Relaxed point defects in Zr3RuO (Cmcm)

Each is one defect in a periodic cell, named by the atoms that it adds and removes. Nearby atoms may have rearranged, and its site needn't be the most stable one. Unless it was free, the lattice is the bulk crystal's, which may come from another functional.

One interstitial He atom (HeO10Ru10Zr30), relaxed in r2SCAN with the lattice free:
51
Lattice="0 -0.044 8.9287 8.2643 -5.726 0.0298 16.5285 0 0" pbc="T T T"
O 8.274 -5.722 0.055
O 11.586 -5.722 0.055
Zr 4.965 -1.529 0.536
Zr 8.28 -1.512 0.488
Zr 11.58 -1.512 0.488
Zr 14.895 -1.529 0.536
Zr 18.194 -1.547 0.562
Ru 9.93 -2.91 2.078
Ru 6.604 -2.88 2.196
Ru 13.256 -2.88 2.196
Zr 8.288 -5.056 2.306
Zr 11.572 -5.056 2.306
Zr 14.87 -5.05 2.256
Zr 18.194 -5.07 2.254
Zr 21.519 -5.05 2.256
Ru 16.547 -2.905 2.261
Ru 19.842 -2.905 2.261
Zr 8.165 -1.558 3.835
Zr 11.696 -1.558 3.835
Zr 4.946 -1.553 3.94
Zr 14.915 -1.553 3.94
Zr 18.194 -1.545 3.955
O 8.274 -5.742 4.53
O 11.586 -5.742 4.53
O 14.878 -5.727 4.473
O 18.194 -5.669 4.454
O 21.51 -5.727 4.473
He 9.93 -2.067 4.816
Zr 6.639 -4.155 5.034
Zr 13.221 -4.155 5.034
Zr 16.532 -4.187 5.026
Zr 19.857 -4.187 5.026
Zr 9.93 -4.25 5.097
Ru 18.194 -2.855 6.699
Ru 4.98 -2.84 6.719
Ru 14.881 -2.84 6.719
Zr 3.315 -0.685 6.716
Zr 6.624 -0.676 6.674
Zr 13.237 -0.676 6.674
Zr 16.545 -0.685 6.716
Zr 9.93 -0.621 6.698
Ru 8.268 -2.845 6.85
Ru 11.592 -2.845 6.85
Zr 6.64 -4.214 8.435
Zr 13.22 -4.214 8.435
Zr 16.528 -4.181 8.408
Zr 19.861 -4.181 8.408
Zr 9.93 -4.234 8.481
O 18.194 -5.739 8.936
O 14.884 -5.743 8.955
O 21.505 -5.743 8.955

One interstitial F atom (FO14Ru14Zr42), relaxed in r2SCAN with the lattice free:
71
Lattice="0 0 8.9111 11.5337 5.7583 0 23.0673 23.0331 -0.0001" pbc="T T T"
O 0.057 0.032 0.032
O 26.31 23.066 0.032
Zr 24.717 21.353 0.445
Zr 6.618 4.22 0.513
Zr 11.522 9.975 0.522
Zr 14.845 9.975 0.522
Zr 16.46 15.741 0.529
Zr 19.749 15.737 0.513
Zr 32.974 27.258 0.529
Ru 4.992 2.913 2.222
Zr 8.233 6.438 2.222
Zr 11.395 6.577 2.222
Ru 9.841 8.671 2.222
Ru 13.183 8.651 2.222
Zr 13.183 12.189 2.222
Zr 16.494 12.166 2.222
Ru 14.863 14.276 2.222
Ru 18.11 14.375 2.222
Zr 21.407 17.924 2.222
Zr 18.134 17.954 2.222
Ru 23.037 20.035 2.222
F 24.717 22.674 2.222
Zr 26.506 23.852 2.222
Ru 31.324 25.891 2.222
Zr 6.618 4.22 3.932
Zr 11.522 9.975 3.922
Zr 14.845 9.975 3.922
Zr 16.46 15.741 3.915
Zr 19.749 15.737 3.932
Zr 32.974 27.258 3.915
Zr 24.717 21.353 3.999
O 0.057 0.032 4.412
O 26.31 23.066 4.412
O 8.23 5.777 4.456
O 13.183 11.509 4.453
O 16.498 11.529 4.46
O 18.137 17.293 4.456
O 21.402 17.287 4.46
Zr 1.65 1.598 5.008
Zr 9.867 7.337 4.986
Zr 14.842 13.062 4.989
Zr 18.118 13.101 4.98
Zr 23.058 18.821 4.989
Zr 19.783 18.86 4.98
Zr 28.034 24.612 4.986
Ru 3.299 2.938 6.678
Zr 8.264 5.127 6.678
Ru 11.534 8.696 6.678
Zr 13.183 10.872 6.678
Zr 16.489 10.863 6.678
Ru 16.474 14.459 6.678
Ru 19.775 14.452 6.678
Zr 18.103 16.644 6.678
Zr 21.411 16.622 6.678
Ru 21.426 20.217 6.678
Ru 24.717 20.194 6.678
Zr 23.063 22.397 6.678
Zr 26.371 22.397 6.678
Ru 29.659 25.968 6.678
Zr 1.65 1.598 8.348
Zr 9.867 7.337 8.37
Zr 14.842 13.062 8.367
Zr 18.118 13.101 8.376
Zr 23.058 18.821 8.367
Zr 19.783 18.86 8.376
Zr 28.034 24.612 8.37
O 8.23 5.777 8.899
O 13.183 11.509 8.902
O 16.498 11.529 8.896
O 18.137 17.293 8.899
O 21.402 17.287 8.896

One interstitial N atom (NO14Ru14Zr42), relaxed in r2SCAN with the lattice free:
71
Lattice="0 0 8.8823 11.5276 5.7652 0 23.0552 23.0608 0" pbc="T T T"
O 8.257 5.756 0.018
O 11.523 5.767 0.009
O 13.172 11.539 0.025
O 16.474 11.539 0.025
O 18.124 17.298 0.009
O 21.39 17.286 0.018
O 26.351 22.979 0.1
Zr 6.583 4.184 0.541
Zr 11.536 9.949 0.541
Zr 14.823 9.926 0.521
Zr 16.461 15.731 0.548
Zr 19.762 15.723 0.548
Zr 24.713 21.496 0.548
Zr 32.94 27.253 0.548
Ru 4.967 2.827 2.232
Zr 8.249 6.406 2.232
Zr 11.554 6.421 2.232
Ru 9.88 8.6 2.232
Ru 13.152 8.592 2.232
Zr 13.161 12.173 2.232
Zr 16.485 12.173 2.232
Ru 14.823 14.306 2.232
Ru 18.138 14.338 2.232
Zr 21.397 17.936 2.232
Zr 18.092 17.952 2.232
Ru 23.036 20.103 2.232
Zr 26.351 23.76 2.232
Ru 31.294 25.895 2.232
Zr 6.583 4.184 3.922
Zr 11.536 9.949 3.922
Zr 14.823 9.926 3.942
Zr 16.461 15.731 3.915
Zr 19.762 15.723 3.916
Zr 24.713 21.496 3.915
Zr 32.94 27.253 3.916
O 8.257 5.756 4.445
O 13.172 11.539 4.439
O 16.474 11.539 4.439
O 21.39 17.286 4.445
O 26.351 22.979 4.363
O 11.523 5.767 4.455
O 18.124 17.298 4.455
Zr 9.93 7.323 4.996
Zr 14.823 13.114 4.959
Zr 18.158 13.103 4.962
Zr 19.717 18.853 4.996
Zr 23.016 18.868 4.962
Zr 1.705 1.478 5.054
Zr 27.942 24.538 5.054
Zr 8.246 5.12 6.673
Ru 11.549 8.74 6.673
Ru 14.823 9.102 6.673
Zr 13.11 10.995 6.673
Zr 16.537 10.995 6.673
Ru 16.519 14.375 6.673
Ru 19.792 14.441 6.673
Zr 18.123 16.565 6.673
Zr 21.4 16.65 6.673
Ru 24.655 20.14 6.673
Ru 21.382 20.207 6.673
Zr 26.351 22.245 6.673
Zr 23.051 22.33 6.673
N 26.351 24.384 6.673
Ru 29.625 26.036 6.673
Zr 1.705 1.478 8.292
Zr 9.93 7.323 8.35
Zr 19.717 18.853 8.35
Zr 27.942 24.538 8.292
Zr 14.823 13.114 8.387
Zr 18.158 13.103 8.384
Zr 23.016 18.868 8.384

One interstitial B atom (BO14Ru14Zr42), relaxed in r2SCAN with the lattice free:
71
Lattice="0 0.0919 8.892 11.5969 5.7433 0.0615 23.1939 22.9734 0.2459" pbc="T T T"
O 8.318 5.748 0.073
O 13.259 11.452 0.196
O 16.565 11.452 0.196
O 21.506 17.235 0.196
Zr 6.658 4.193 0.604
Zr 11.569 9.936 0.666
Zr 16.584 15.611 0.673
Zr 19.885 15.644 0.716
Zr 24.837 21.354 0.734
Zr 14.912 9.805 0.813
Zr 33.133 27.131 0.839
Zr 11.573 6.332 2.236
Zr 8.308 6.429 2.275
Zr 26.509 23.423 2.339
Ru 5.252 2.841 2.371
Ru 9.892 8.585 2.419
Ru 12.975 8.584 2.432
Zr 13.244 12.162 2.359
Zr 16.579 12.162 2.359
Ru 14.912 14.317 2.407
Ru 18.227 14.318 2.421
Zr 18.251 17.819 2.359
Zr 21.516 17.916 2.398
Ru 23.194 20.061 2.482
Ru 31.528 25.815 2.603
B 3.315 2.602 2.862
Zr 6.653 4.3 4.05
Zr 11.574 10.043 4.112
Zr 16.575 15.688 4.082
Zr 19.89 15.707 4.104
Zr 24.846 21.432 4.144
Zr 14.912 10.17 4.232
Zr 33.128 27.193 4.227
O 8.329 5.805 4.525
O 13.19 11.581 4.614
O 16.634 11.581 4.614
O 18.22 17.254 4.631
O 21.494 17.292 4.648
O 26.509 22.94 4.692
O 23.201 22.997 4.692
Zr 1.711 1.609 4.857
Zr 9.984 7.345 5.018
Zr 14.912 13.07 5.148
Zr 18.229 13.09 5.146
Zr 19.84 18.831 5.141
Zr 28.113 24.582 5.103
Zr 23.192 18.833 5.208
Ru 3.315 3.001 6.647
Ru 11.613 8.714 6.668
Zr 8.3 5.157 6.774
Ru 16.565 14.463 6.822
Ru 19.902 14.46 6.772
Ru 21.519 20.203 6.834
Zr 13.246 10.872 6.899
Zr 16.578 10.872 6.899
Zr 18.223 16.629 6.854
Zr 21.524 16.643 6.897
Ru 24.855 20.206 6.884
Zr 23.198 22.373 6.916
Zr 26.509 22.383 6.898
Ru 29.807 25.944 6.853
Zr 1.659 1.652 8.353
Zr 9.955 7.401 8.421
Zr 14.912 13.07 8.526
Zr 18.241 13.117 8.509
Zr 19.869 18.887 8.544
Zr 23.18 18.86 8.57
Zr 28.165 24.625 8.599
O 18.226 17.292 9.039
O 23.195 23.035 9.1
O 26.509 22.988 9.05

One interstitial S atom (O14Ru14SZr42), relaxed in r2SCAN with the lattice free:
71
Lattice="0.003 -0.064 8.9496 11.5795 5.7766 -0.0407 23.1573 23.1095 -0.1711" pbc="T T T"
Zr 19.822 15.771 0.335
Zr 24.751 21.537 0.31
Zr 33.034 27.319 0.263
Zr 11.544 9.99 0.398
Zr 14.839 10.002 0.425
Zr 16.526 15.742 0.392
Zr 6.597 4.241 0.464
Ru 23.074 20.132 1.94
Zr 26.436 23.847 1.889
Ru 31.391 25.928 1.947
Ru 14.847 14.336 1.976
Ru 18.199 14.338 1.97
Ru 4.948 2.844 2.111
Ru 9.899 8.601 2.055
Ru 13.169 8.625 2.074
Zr 18.167 17.985 2.103
Zr 21.45 17.96 2.093
Zr 8.253 6.419 2.192
Zr 11.542 6.42 2.182
Zr 13.184 12.207 2.152
Zr 16.506 12.19 2.159
Zr 16.608 15.58 3.673
Zr 19.855 15.703 3.745
Zr 24.663 21.366 3.657
Zr 33.018 27.267 3.677
Zr 6.592 4.198 3.846
Zr 11.54 9.963 3.797
Zr 14.839 9.981 3.802
S 26.432 23.051 4.216
O 13.183 11.518 4.35
O 18.152 17.262 4.295
O 21.457 17.295 4.299
O 8.261 5.74 4.392
O 11.534 5.741 4.381
O 16.509 11.532 4.363
Zr 9.883 7.317 4.938
Zr 14.838 13.069 4.918
Zr 18.178 13.081 4.91
Zr 19.833 18.861 4.854
Zr 23.103 18.854 4.857
Zr 28.155 24.791 4.902
Zr 13.113 7.416 4.975
Zr 18.232 16.498 6.477
Zr 21.471 16.622 6.516
Zr 23.103 22.378 6.464
Zr 8.264 5.104 6.61
Zr 13.177 10.873 6.568
Zr 16.506 10.851 6.566
Ru 24.719 20.146 6.632
Ru 21.461 20.208 6.583
Zr 26.397 22.24 6.57
O 28.116 23.432 6.57
Ru 29.829 26.127 6.578
Ru 3.216 3.025 6.729
Ru 11.52 8.679 6.696
Ru 16.526 14.347 6.663
Ru 19.865 14.377 6.678
Zr 28.136 24.722 8.202
Zr 14.85 13.042 8.321
Zr 18.168 13.029 8.324
Zr 19.824 18.824 8.258
Zr 23.106 18.806 8.266
Zr 1.6 1.508 8.355
Zr 9.901 7.25 8.361
O 26.441 23.007 8.717
O 13.183 11.486 8.84
O 16.505 11.488 8.842
O 18.161 17.245 8.794
O 21.466 17.267 8.788
O 8.254 5.711 8.887
O 11.548 5.714 8.87
